Relaxed point defects in SiSe2 (I-42d)

Each is one defect in a periodic cell, named by the atoms that it adds and removes. Nearby atoms may have rearranged, and its site needn't be the most stable one. Unless it was free, the lattice is the bulk crystal's, which may come from another functional.

One Se vacancy (Se31Si16, charge +2), loosely relaxed in r2SCAN:
47
Lattice="-11.7821 0 0 0 -11.7821 0 -5.8911 -5.8911 9.15" pbc="T T T"
Si -11.75 -5.942 0.131
Si -5.888 -5.933 0.061
Se -1.367 -1.577 0.846
Se -7.211 -1.44 1.046
Se -4.55 -10.316 1.15
Se -10.393 -4.427 1.139
Se -4.558 -4.425 1.145
Se -7.211 -7.406 1.235
Se -1.357 -7.287 1.423
Si -11.757 -2.906 2.137
Si -5.887 -2.908 2.221
Si -5.889 -8.894 2.339
Se -10.355 -13.258 3.253
Si -12.203 -8.056 3.337
Se -13.246 -4.17 3.336
Se -4.433 -13.33 3.365
Se -10 -7.565 3.364
Se -7.408 -4.185 3.36
Se -4.386 -7.629 3.518
Se -7.3 -10.248 3.553
Se -13.071 -10.144 3.585
Si -8.904 -14.604 4.435
Si -2.95 -14.651 4.477
Si -3.027 -9.079 4.639
Si -8.74 -8.958 4.74
Se -4.256 -4.448 5.53
Se -13.343 -7.51 5.602
Se -10.254 -4.316 5.554
Se -13.439 -13.265 5.74
Se -7.554 -13.262 5.694
Se -7.451 -7.214 5.838
Se -4.351 -10.419 5.869
Se -10.146 -10.287 5.897
Si -14.633 -5.768 6.696
Si -8.925 -5.642 6.79
Si -14.785 -11.909 6.995
Si -8.847 -11.868 6.953
Se -7.201 -16.359 7.86
Se -13.202 -16.262 7.895
Se -10.288 -7.091 7.904
Se -10.324 -13.188 8.075
Se -7.35 -10.571 8.083
Se -13.29 -10.54 8.067
Se -15.892 -7.139 8.094
Si -6.318 -6.664 8.092
Se -16.236 -13.263 8.162
Si -11.781 -17.614 9.1

One Se vacancy (Se31Si16, charge -2), relaxed in r2SCAN:
47
Lattice="-11.7821 0 0 0 -11.7821 0 -5.8911 -5.8911 9.15" pbc="T T T"
Si -5.903 -5.894 0.002
Si -0.055 -5.874 0.037
Si -11.469 -11.683 0.208
Se -1.279 -1.54 1.035
Se -4.627 -10.317 1.144
Se -7.246 -7.361 1.13
Se -10.459 -4.414 1.146
Se -7.233 -1.5 1.142
Se -4.576 -4.432 1.162
Se -1.337 -7.232 1.26
Si -11.572 -8.921 2.013
Si -5.944 -8.845 2.298
Si -11.815 -2.93 2.253
Si -5.895 -2.944 2.301
Se -13.232 -10.139 3.289
Se -10.321 -13.395 3.43
Se -4.388 -13.406 3.406
Se -7.472 -10.122 3.407
Se -4.453 -7.56 3.447
Se -10.374 -7.43 3.542
Se -13.219 -4.272 3.48
Se -7.361 -4.26 3.459
Si -14.671 -8.91 4.493
Si -8.858 -14.711 4.589
Si -8.897 -8.724 4.584
Si -14.723 -2.967 4.583
Se -13.381 -7.376 5.603
Se -13.415 -13.266 5.742
Se -7.526 -13.25 5.733
Se -10.177 -10.299 5.705
Se -4.259 -10.332 5.707
Se -10.135 -4.444 5.733
Se -4.26 -4.447 5.708
Se -7.508 -7.387 5.811
Si -14.766 -6.028 6.821
Si -14.764 -11.807 6.874
Si -8.842 -11.743 6.858
Si -8.759 -5.83 6.949
Se -16.27 -7.33 7.8
Se -13.362 -16.411 8.019
Se -16.233 -13.113 8.041
Se -10.287 -13.09 8.03
Se -13.27 -10.47 8.003
Se -7.34 -10.419 7.952
Se -10.319 -7.181 8.005
Se -7.306 -16.36 8.107
Si -11.825 -5.896 9.132

One Se vacancy (Se31Si16, charge +1, atomic moments summing to 0.5 μB), loosely relaxed in r2SCAN:
47
Lattice="-11.7821 0 0 0 -11.7821 0 -5.8911 -5.8911 9.15" pbc="T T T"
Si -5.871 -5.907 0.033
Si -11.798 -5.893 0.056
Se -10.468 -4.392 1.129
Se -7.194 -1.456 1.106
Se -1.368 -1.407 1.142
Se -4.523 -10.322 1.163
Se -7.184 -7.4 1.181
Se -1.354 -7.374 1.205
Se -4.548 -4.425 1.16
Si -11.818 -2.922 2.234
Si -5.862 -8.872 2.322
Si -5.879 -2.929 2.268
Si -12.225 -8.028 3.193
Se -10.006 -7.544 3.237
Se -10.338 -13.318 3.312
Se -4.419 -13.378 3.43
Se -13.244 -4.243 3.433
Se -7.393 -4.229 3.393
Se -7.295 -10.224 3.498
Se -13.119 -10.113 3.481
Se -4.385 -7.581 3.495
Si -8.88 -14.647 4.481
Si -2.956 -14.712 4.562
Si -2.975 -8.988 4.619
Si -8.767 -8.899 4.629
Se -13.318 -7.409 5.581
Se -10.222 -4.352 5.61
Se -13.415 -13.273 5.746
Se -7.541 -13.255 5.701
Se -4.258 -4.46 5.666
Se -4.295 -10.386 5.804
Se -10.167 -10.279 5.764
Se -7.494 -7.294 5.8
Si -14.633 -5.836 6.801
Si -8.906 -5.734 6.806
Si -8.853 -11.797 6.878
Si -14.748 -11.861 6.951
Se -7.231 -16.437 7.933
Se -10.31 -7.134 7.94
Se -13.224 -16.271 7.989
Se -10.308 -13.132 8.017
Se -7.363 -10.484 8.008
Se -15.93 -7.291 8.007
Se -16.224 -13.176 8.113
Se -13.27 -10.497 8.052
Si -6.357 -6.752 8.258
Si -11.772 -17.627 9.138

One Se vacancy (Se31Si16, charge -1, atomic moments summing to 0.6 μB), relaxed in r2SCAN:
47
Lattice="-11.7821 0 0 0 -11.7821 0 -5.8911 -5.8911 9.15" pbc="T T T"
Si -5.893 -5.899 0.012
Si -0.025 -5.909 0.024
Si -11.667 -11.526 0.211
Se -4.587 -10.318 1.147
Se -7.231 -7.369 1.148
Se -10.472 -4.42 1.148
Se -7.225 -1.489 1.131
Se -1.286 -1.438 1.104
Se -1.304 -7.387 1.165
Se -4.568 -4.429 1.162
Si -11.7 -9.094 2.035
Si -5.91 -8.847 2.297
Si -11.797 -2.908 2.258
Si -5.891 -2.937 2.293
Se -10.304 -13.381 3.419
Se -4.406 -13.387 3.414
Se -13.293 -10.205 3.365
Se -7.377 -10.176 3.435
Se -10.348 -7.619 3.357
Se -4.426 -7.528 3.434
Se -13.236 -4.256 3.429
Se -7.355 -4.264 3.444
Si -14.69 -8.856 4.539
Si -8.851 -14.722 4.571
Si -8.866 -8.824 4.552
Si -2.946 -2.947 4.564
Se -13.414 -13.253 5.723
Se -7.53 -13.266 5.739
Se -10.173 -10.324 5.715
Se -13.389 -7.356 5.678
Se -7.525 -7.39 5.739
Se -10.159 -4.466 5.675
Se -4.264 -4.425 5.701
Se -4.255 -10.276 5.753
Si -14.739 -11.785 6.877
Si -8.843 -11.769 6.878
Si -14.744 -5.927 6.861
Si -8.807 -5.873 6.888
Se -13.279 -16.351 8.001
Se -7.387 -16.306 8.033
Se -16.203 -13.117 8.023
Se -10.294 -13.11 8.035
Se -13.246 -10.462 8.011
Se -7.351 -10.448 8.004
Se -10.309 -7.203 8.011
Se -16.231 -7.138 8.031
Si -11.8 -5.888 9.14

One Si vacancy (Se32Si15, charge -4), relaxed in r2SCAN:
47
Lattice="-11.7821 0 0 0 -11.7821 0 -5.8911 -5.8911 9.15" pbc="T T T"
Si -11.797 -5.9 0.031
Se -1.349 -1.581 1.039
Se -10.51 -10.273 1.076
Se -7.217 -7.391 1.117
Se -4.571 -4.413 1.131
Se -7.208 -1.466 1.142
Se -4.551 -10.331 1.179
Se -1.298 -7.342 1.199
Se -10.51 -4.46 1.196
Si -11.616 -8.873 2.218
Si -11.97 -2.913 2.198
Si -5.894 -8.863 2.295
Si -5.892 -2.926 2.296
Se -10.327 -13.421 3.305
Se -4.385 -13.446 3.44
Se -13.245 -10.135 3.352
Se -7.424 -10.131 3.41
Se -4.443 -7.531 3.447
Se -7.353 -4.251 3.435
Se -10.361 -7.445 3.569
Se -13.184 -4.321 3.597
Si -14.656 -8.84 4.544
Si -8.934 -2.941 4.521
Si -8.84 -8.752 4.6
Si -14.731 -3.035 4.622
Se -13.351 -7.309 5.557
Se -10.217 -4.48 5.563
Se -7.557 -13.306 5.711
Se -13.425 -13.232 5.705
Se -10.151 -10.324 5.696
Se -4.255 -10.266 5.729
Se -7.522 -7.367 5.798
Se -4.24 -4.442 5.831
Si -8.824 -11.785 6.836
Si -14.758 -11.779 6.85
Si -14.734 -6.053 6.949
Si -8.78 -5.71 6.917
Se -13.185 -16.375 7.937
Se -7.392 -16.364 8.044
Se -16.213 -13.109 7.991
Se -10.295 -13.101 8.022
Se -13.273 -10.456 8.017
Se -7.351 -10.466 7.969
Se -10.31 -7.167 7.954
Se -16.071 -7.195 8.125
Si -11.789 -11.781 9.147
Si -11.761 -5.889 9.114

One Si vacancy (Se32Si15, charge -3, atomic moments summing to 0.6 μB), relaxed in r2SCAN:
47
Lattice="-11.7821 0 0 0 -11.7821 0 -5.8911 -5.8911 9.15" pbc="T T T"
Si -5.891 -5.892 0.002
Si -0.016 -5.897 0.009
Se -10.481 -10.25 1.002
Se -1.333 -1.548 1.033
Se -7.225 -7.379 1.128
Se -4.552 -4.422 1.128
Se -4.558 -10.327 1.201
Se -1.329 -7.34 1.165
Se -10.502 -4.46 1.178
Se -7.202 -1.472 1.154
Si -11.702 -8.896 2.173
Si -11.94 -2.914 2.184
Si -5.903 -8.849 2.301
Si -5.873 -2.937 2.29
Se -10.318 -13.446 3.323
Se -4.375 -13.439 3.432
Se -13.268 -10.151 3.362
Se -7.419 -10.143 3.416
Se -4.431 -7.524 3.444
Se -7.342 -4.254 3.431
Se -10.37 -7.51 3.479
Se -13.19 -4.314 3.56
Si -8.908 -2.957 4.536
Si -14.668 -8.827 4.559
Si -8.853 -8.781 4.594
Si -14.719 -3.02 4.61
Se -13.363 -7.323 5.637
Se -10.187 -4.495 5.603
Se -7.54 -13.304 5.709
Se -13.417 -13.237 5.71
Se -10.167 -10.333 5.692
Se -4.262 -10.265 5.726
Se -7.539 -7.375 5.787
Se -4.244 -4.427 5.818
Si -14.749 -11.772 6.846
Si -8.832 -11.796 6.829
Si -14.745 -5.997 6.968
Si -8.768 -5.747 6.95
Se -13.181 -16.365 7.958
Se -16.213 -13.102 7.978
Se -10.3 -13.107 8.014
Se -13.265 -10.461 8.018
Se -7.36 -10.469 7.959
Se -10.302 -7.175 7.98
Se -7.398 -16.307 8.067
Se -16.086 -7.157 8.188
Si -11.759 -5.89 9.141

One interstitial Se atom (Se33Si16, charge -2), loosely relaxed in r2SCAN:
49
Lattice="-11.7821 0 0 0 -11.7821 0 -5.8911 -5.8911 9.15" pbc="T T T"
Si -11.693 -0.184 0.152
Si -0.411 -5.705 0.293
Se -1.362 -7.864 0.669
Se -7.294 -7.345 0.922
Se -4.668 -4.423 0.922
Se -4.511 -10.239 1.024
Se -10.436 -4.457 1.117
Se -7.125 -1.409 1.215
Se -10.413 -10.438 1.262
Se -1.254 -1.594 1.282
Si -5.898 -8.741 2.086
Se -1.746 -4.968 2.055
Si -11.859 -8.911 2.179
Si -5.827 -2.992 2.253
Si -11.926 -3.326 2.455
Se -7.369 -10.085 3.217
Se -4.421 -7.386 3.182
Se -10.136 -13.538 3.288
Se -4.252 -13.508 3.347
Se -10.407 -7.483 3.275
Se -13.314 -10.146 3.469
Se -7.223 -4.323 3.451
Si -8.899 -8.818 4.372
Si -3.033 -8.718 4.452
Si -8.719 -2.935 4.522
Se -12.594 -3.683 4.703
Si -14.697 -14.634 4.847
Se -10.196 -10.343 5.446
Se -4.484 -10.025 5.61
Se -7.49 -7.46 5.56
Se -13.472 -7.232 5.567
Se -7.453 -13.241 5.713
Se -9.925 -4.44 5.819
Se -13.677 -12.863 5.857
Se -4.319 -4.328 5.907
Si -8.853 -11.718 6.702
Si -15.068 -11.47 6.941
Si -8.698 -6.032 6.854
Si -14.756 -5.887 6.899
Se -10.448 -12.995 7.773
Se -7.44 -10.356 7.769
Se -7.218 -16.574 8.032
Se -13.23 -16.39 8.045
Se -16.447 -12.832 8.034
Se -13.425 -10.204 7.981
Se -10.269 -7.29 7.962
Se -16.08 -7.315 8.09
Si -11.96 -11.668 8.914
Si -11.695 -5.915 9.119

One interstitial Se atom (Se33Si16, charge -1, atomic moments summing to 0.6 μB), loosely relaxed in r2SCAN:
49
Lattice="-11.7821 0 0 0 -11.7821 0 -5.8911 -5.8911 9.15" pbc="T T T"
Si -11.661 -11.777 0.061
Si -0.254 -5.738 0.235
Se -1.335 -7.695 0.942
Se -4.796 -4.418 0.941
Se -7.325 -7.406 0.999
Se -4.558 -10.263 1.079
Se -10.326 -10.33 1.204
Se -10.375 -4.464 1.164
Se -7.201 -1.391 1.175
Se -1.223 -1.417 1.174
Se -1.87 -4.568 1.756
Si -5.915 -8.777 2.177
Si -11.757 -8.899 2.262
Si -11.85 -3.111 2.292
Si -5.929 -2.956 2.257
Se -4.283 -13.512 3.306
Se -10.234 -13.441 3.344
Se -4.411 -7.44 3.268
Se -13.259 -10.197 3.431
Se -7.366 -10.102 3.354
Se -10.359 -7.473 3.404
Se -7.322 -4.28 3.467
Se -12.734 -4.045 4.348
Si -8.852 -8.793 4.51
Si -3.002 -8.819 4.46
Si -8.812 -14.69 4.555
Si -14.714 -14.724 4.718
Se -10.189 -10.294 5.589
Se -4.424 -10.2 5.585
Se -13.454 -7.37 5.631
Se -7.5 -13.239 5.723
Se -7.466 -7.388 5.668
Se -13.579 -13.079 5.801
Se -10.028 -4.414 5.817
Se -4.304 -4.427 5.772
Si -8.863 -11.732 6.774
Si -14.984 -11.655 6.873
Si -14.737 -5.925 6.856
Si -8.716 -5.924 6.899
Se -7.346 -10.387 7.778
Se -10.391 -13.032 7.899
Se -13.417 -10.341 7.915
Se -13.227 -16.379 7.963
Se -7.237 -16.376 8.005
Se -16.397 -12.949 8.038
Se -16.142 -7.264 8.04
Se -10.235 -7.238 8.018
Si -11.998 -11.759 8.967
Si -11.736 -5.897 9.113

One interstitial Se atom (Se33Si16, charge -3, atomic moments summing to 0.5 μB), loosely relaxed in r2SCAN:
49
Lattice="-11.7821 0 0 0 -11.7821 0 -5.8911 -5.8911 9.15" pbc="T T T"
Si -11.65 -0.15 0.195
Si -0.42 -5.669 0.369
Se -1.385 -7.81 0.813
Se -4.74 -4.37 0.92
Se -4.553 -10.265 1.016
Se -7.32 -7.364 0.954
Se -7.255 -1.423 1.001
Se -10.419 -4.459 1.183
Se -10.351 -10.377 1.254
Se -1.204 -1.55 1.337
Si -5.91 -8.762 2.098
Se -1.811 -4.839 2.074
Si -11.826 -8.91 2.221
Si -5.939 -2.883 2.197
Si -11.881 -3.309 2.542
Se -4.414 -7.427 3.195
Se -10.059 -13.487 3.305
Se -7.361 -10.108 3.251
Se -4.571 -13.365 3.376
Se -10.38 -7.49 3.353
Se -7.272 -4.289 3.401
Se -13.294 -10.167 3.475
Si -8.859 -8.827 4.434
Si -3.034 -8.766 4.475
Si -14.631 -2.975 4.478
Si -8.701 -14.702 4.553
Se -12.384 -3.677 4.756
Se -10.178 -10.343 5.497
Se -4.515 -10.052 5.622
Se -7.421 -7.49 5.609
Se -13.469 -7.278 5.574
Se -13.723 -12.97 5.731
Se -7.43 -13.273 5.801
Se -9.862 -4.47 5.85
Se -4.29 -4.362 5.753
Si -8.853 -11.753 6.742
Si -15.083 -11.597 6.849
Si -14.775 -5.854 6.817
Si -8.605 -6.02 6.891
Se -10.469 -13.004 7.813
Se -7.448 -10.379 7.801
Se -13.223 -16.363 7.95
Se -13.463 -10.306 7.918
Se -10.212 -7.261 7.98
Se -7.161 -16.541 8.067
Se -16.48 -12.839 8.051
Se -16.083 -7.267 8.07
Si -11.988 -11.679 8.942
Si -11.736 -5.912 9.057

One interstitial Si atom (Se32Si17, charge +4), loosely relaxed in r2SCAN:
49
Lattice="-11.7821 0 0 0 -11.7821 0 -5.8911 -5.8911 9.15" pbc="T T T"
Si -2.939 -2.954 0
Si -5.918 -11.771 0.131
Si -11.749 -5.899 0.135
Se -4.496 -10.33 1.143
Se -1.395 -7.343 1.139
Se -10.533 -10.421 1.2
Se -7.145 -7.25 1.17
Se -10.455 -4.36 1.164
Se -4.449 -4.368 1.225
Se -7.207 -1.541 1.151
Se -1.44 -1.542 1.236
Si -11.83 -8.83 2.283
Si -5.844 -8.826 2.265
Si -5.857 -2.813 2.448
Si -11.806 -3.087 2.46
Se -7.373 -10.172 3.308
Se -10.304 -7.476 3.324
Se -13.262 -10.171 3.433
Se -4.392 -7.493 3.412
Se -10.373 -13.408 3.473
Se -4.345 -13.318 3.535
Se -13.309 -4.371 3.549
Se -7.294 -4.262 3.469
Si -8.835 -8.824 4.429
Si -8.827 -14.721 4.571
Si -2.957 -8.84 4.573
Si -14.725 -14.735 4.705
Se -10.242 -10.239 5.597
Se -7.42 -7.424 5.602
Se -7.509 -13.178 5.666
Se -4.291 -10.32 5.709
Se -10.143 -4.479 5.673
Se -13.387 -13.269 5.825
Se -13.413 -7.403 5.751
Se -4.29 -4.421 5.816
Si -8.967 -11.748 6.688
Si -8.694 -5.915 6.696
Si -14.734 -11.746 6.876
Si -14.733 -5.935 6.889
Se -7.412 -10.331 7.907
Se -10.24 -7.33 7.917
Se -13.137 -16.409 7.956
Se -7.421 -16.342 7.988
Se -16.306 -13.051 7.973
Se -10.238 -13.105 7.979
Se -13.234 -10.383 7.991
Se -16.219 -7.283 8.026
Si -11.789 -11.809 8.995
Si -5.887 -5.855 9.023

One interstitial Si atom (Se32Si17, charge +3, atomic moments summing to 0.6 μB), relaxed in r2SCAN:
49
Lattice="-11.7821 0 0 0 -11.7821 0 -5.8911 -5.8911 9.15" pbc="T T T"
Si -11.726 -5.835 0.037
Si -5.947 -0.048 0.031
Si -2.938 -2.967 0.93
Se -4.615 -10.354 1.132
Se -10.341 -10.235 1.101
Se -7.329 -7.443 1.091
Se -1.277 -7.319 1.133
Se -10.304 -4.375 1.095
Se -7.358 -1.525 1.085
Se -4.831 -4.648 1.336
Se -1.064 -1.26 1.326
Si -5.95 -8.872 2.273
Si -11.717 -8.794 2.271
Si -11.568 -2.947 2.305
Si -6.098 -2.944 2.31
Se -4.267 -13.46 3.024
Se -13.399 -4.212 3.024
Se -13.213 -10.144 3.348
Se -4.447 -7.52 3.346
Se -10.269 -7.463 3.439
Se -7.385 -10.2 3.454
Se -10.3 -13.408 3.625
Se -7.355 -4.262 3.635
Si -2.943 -8.835 4.464
Si -2.943 -2.947 4.502
Si -8.836 -8.832 4.574
Si -8.836 -14.727 4.784
Se -13.403 -13.265 5.613
Se -4.29 -10.326 5.578
Se -13.381 -7.358 5.593
Se -4.261 -4.414 5.608
Se -10.209 -10.272 5.733
Se -7.495 -13.19 5.839
Se -7.465 -7.413 5.752
Se -10.174 -4.488 5.84
Si -14.77 -11.778 6.743
Si -14.685 -5.902 6.752
Si -8.91 -11.717 6.903
Si -8.759 -5.945 6.906
Se -13.191 -16.393 7.915
Se -16.28 -13.059 7.904
Se -13.257 -10.484 7.879
Se -16.203 -7.193 7.882
Se -7.373 -16.298 8.027
Se -10.272 -13.147 8.038
Se -7.438 -10.321 8.141
Se -10.237 -7.331 8.134
Si -17.52 -17.514 9.013
Si -11.932 -11.939 9.006

Se in place of one Si atom (Se33Si15, charge +2), loosely relaxed in r2SCAN:
48
Lattice="-11.7821 0 0 0 -11.7821 0 -5.8911 -5.8911 9.15" pbc="T T T"
Si -11.754 -5.912 0.002
Se -4.557 -10.306 1.13
Se -10.423 -10.116 1.111
Se -4.622 -4.381 1.123
Se -7.26 -1.448 1.091
Se -7.231 -7.373 1.151
Se -1.35 -7.297 1.199
Se -10.278 -4.571 1.184
Se -1.5 -2.046 1.499
Si -11.846 -8.784 2.345
Si -5.894 -8.845 2.282
Si -11.469 -3.067 2.341
Si -5.949 -2.908 2.266
Se -13.579 -3.999 2.98
Se -13.248 -10.193 3.442
Se -7.337 -10.2 3.436
Se -10.234 -7.554 3.393
Se -4.418 -7.512 3.428
Se -7.364 -4.272 3.431
Se -10.282 -13.382 3.532
Se -4.554 -13.293 3.452
Si -8.759 -14.716 4.627
Si -3.093 -14.591 4.601
Si -8.807 -8.899 4.601
Si -2.979 -8.863 4.565
Se -4.267 -4.476 5.608
Se -13.421 -13.261 5.706
Se -4.301 -10.319 5.73
Se -7.496 -7.366 5.701
Se -10.162 -4.381 5.728
Se -7.459 -13.259 5.797
Se -10.149 -10.342 5.751
Se -13.397 -7.438 5.757
Si -8.867 -5.921 6.809
Si -14.646 -5.834 6.797
Si -14.74 -11.777 6.874
Si -8.812 -11.784 6.922
Se -7.371 -16.211 7.785
Se -13.204 -16.299 7.952
Se -16.184 -13.142 8.011
Se -13.24 -10.463 7.976
Se -7.306 -10.441 8.018
Se -16.151 -7.162 7.953
Se -10.279 -13.119 8.056
Se -10.252 -7.222 8.054
Si -11.775 -17.66 9.138
Se -5.957 -17.584 9.139
Si -11.799 -11.8 9.148

Se in place of one Si atom (Se33Si15, charge +1, atomic moments summing to 0.7 μB), relaxed in r2SCAN:
48
Lattice="-11.7821 0 0 0 -11.7821 0 -5.8911 -5.8911 9.15" pbc="T T T"
Si -11.781 -5.87 0.004
Si -5.897 -5.887 0.011
Se -4.586 -10.326 1.145
Se -7.229 -7.375 1.133
Se -1.341 -7.344 1.135
Se -7.232 -1.486 1.141
Se -10.33 -10.132 1.215
Se -10.428 -4.427 1.163
Se -4.574 -4.429 1.172
Se -1.427 -1.618 1.232
Si -11.791 -8.77 2.315
Si -5.902 -8.836 2.285
Si -11.76 -3.001 2.34
Si -5.905 -2.947 2.299
Se -4.423 -13.385 3.429
Se -13.232 -10.178 3.393
Se -7.358 -10.169 3.449
Se -10.28 -7.475 3.443
Se -4.409 -7.504 3.405
Se -13.291 -4.291 3.442
Se -10.334 -13.393 3.451
Se -7.367 -4.272 3.457
Si -2.929 -8.84 4.523
Si -8.833 -14.709 4.579
Si -2.966 -14.71 4.591
Si -8.833 -8.844 4.591
Se -13.336 -7.381 5.642
Se -7.505 -13.257 5.74
Se -13.402 -13.248 5.717
Se -10.173 -10.312 5.718
Se -4.259 -10.269 5.725
Se -7.517 -7.346 5.72
Se -10.19 -4.385 5.737
Se -4.274 -4.449 5.7
Si -14.663 -5.907 6.777
Si -8.901 -5.917 6.836
Si -14.718 -11.765 6.863
Si -8.839 -11.771 6.873
Se -16.088 -7.37 7.812
Se -7.488 -16.264 7.94
Se -13.266 -16.358 7.995
Se -16.198 -13.08 8.003
Se -10.299 -13.097 8.025
Se -13.242 -10.444 8.003
Se -7.354 -10.436 8
Se -10.318 -7.25 8.022
Se -17.649 -5.908 9.138
Si -11.797 -5.905 9.149

Si in place of one Se atom (Se31Si17, charge -2), loosely relaxed in r2SCAN:
48
Lattice="-11.7821 0 0 0 -11.7821 0 -5.8911 -5.8911 9.15" pbc="T T T"
Si -5.899 -5.895 0
Si -11.656 -11.653 0.124
Si -0.037 -5.937 0.053
Se -1.334 -1.54 1.004
Se -4.57 -10.318 1.144
Se -7.221 -7.383 1.129
Se -7.227 -1.457 1.138
Si -10.182 -10.346 1.176
Se -1.326 -7.338 1.248
Se -10.482 -4.428 1.15
Se -4.572 -4.425 1.151
Si -11.645 -8.977 2.182
Si -11.818 -2.899 2.229
Si -5.897 -8.845 2.3
Si -5.904 -2.934 2.278
Se -10.291 -13.341 3.325
Se -4.411 -13.392 3.405
Se -13.253 -10.157 3.432
Se -4.439 -7.516 3.443
Se -7.373 -4.258 3.413
Se -7.355 -10.144 3.468
Se -10.368 -7.492 3.501
Se -13.218 -4.237 3.472
Si -8.897 -2.934 4.528
Si -2.95 -14.72 4.578
Si -2.943 -8.868 4.563
Si -8.872 -8.791 4.564
Se -7.542 -13.282 5.699
Se -13.434 -13.23 5.731
Se -10.163 -10.329 5.701
Se -13.433 -7.35 5.687
Se -10.182 -4.428 5.664
Se -4.274 -4.4 5.718
Se -4.303 -10.299 5.764
Se -7.53 -7.39 5.768
Si -8.837 -11.784 6.847
Si -14.777 -11.78 6.898
Si -14.768 -5.919 6.877
Si -8.827 -5.856 6.888
Se -13.233 -16.349 7.949
Se -16.262 -7.221 7.93
Se -7.362 -16.351 8.034
Se -10.301 -13.106 8.019
Se -13.256 -10.453 8.011
Se -7.335 -10.487 7.972
Se -10.345 -7.215 7.981
Se -16.178 -13.145 8.088
Si -11.793 -5.881 9.123

Si in place of one Se atom (Se31Si17, charge -1, atomic moments summing to 0.3 μB), loosely relaxed in r2SCAN:
48
Lattice="-11.7821 0 0 0 -11.7821 0 -5.8911 -5.8911 9.15" pbc="T T T"
Si -11.703 -11.711 0.044
Si -5.893 -5.902 0.001
Si -0.021 -5.903 0.026
Se -4.59 -10.313 1.148
Se -7.225 -7.371 1.147
Se -10.459 -4.425 1.149
Se -4.578 -4.422 1.148
Se -7.234 -1.47 1.134
Se -1.326 -1.508 1.05
Se -1.305 -7.357 1.189
Si -10.212 -10.426 1.254
Si -11.684 -8.92 2.225
Si -11.81 -2.926 2.242
Si -5.896 -8.831 2.309
Si -5.892 -2.925 2.282
Se -10.314 -13.381 3.38
Se -4.41 -13.373 3.41
Se -13.255 -10.176 3.411
Se -4.412 -7.511 3.437
Se -13.242 -4.259 3.438
Se -7.371 -4.246 3.418
Se -7.348 -10.14 3.481
Se -10.362 -7.477 3.508
Si -8.865 -14.71 4.557
Si -14.708 -8.864 4.555
Si -8.862 -8.793 4.574
Si -2.954 -2.942 4.558
Se -13.425 -13.254 5.72
Se -7.532 -13.259 5.718
Se -10.165 -10.31 5.716
Se -4.269 -10.316 5.732
Se -13.413 -7.362 5.695
Se -10.179 -4.413 5.689
Se -4.273 -4.418 5.698
Se -7.529 -7.369 5.756
Si -14.747 -11.791 6.884
Si -8.844 -11.773 6.866
Si -14.76 -5.925 6.855
Si -8.829 -5.849 6.875
Se -16.278 -7.245 7.883
Se -13.271 -16.349 7.973
Se -7.375 -16.327 8.027
Se -16.198 -13.128 8.045
Se -10.299 -13.119 8.017
Se -13.258 -10.463 8.017
Se -7.35 -10.457 7.989
Se -10.329 -7.193 7.987
Si -11.805 -17.66 9.133
